Relaxed crystal structures

Ag2CuAsSe4 (I-4), relaxed in r2SCAN:
{"group": "I-4", "cell": {"a": 5.972, "c": 10.911}, "sites": [["Ag", "2a", 0, 0, 0], ["Ag", "2c", 0, 0.5, 0.25], ["Cu", "2b", 0, 0, 0.5], ["As", "2d", 0, 0.5, 0.75], ["Se", "8g", 0.2129, 0.2529, 0.6223]]}

AgCuTiTe3 (C2/m), relaxed in r2SCAN:
{"group": "C2/m", "cell": {"a": 20.735, "b": 4.086, "c": 7.179, "beta": 95.07}, "sites": [["Ag", "4i", 0.0392, 0, 0.1722], ["Cu", "4i", 0.2826, 0, 0.5716], ["Ti", "4i", 0.3511, 0, 0.9267], ["Te", "4i", 0.0978, 0, 0.842], ["Te", "4i", 0.246, 0, 0.2117], ["Te", "4i", 0.4079, 0, 0.6101]]}
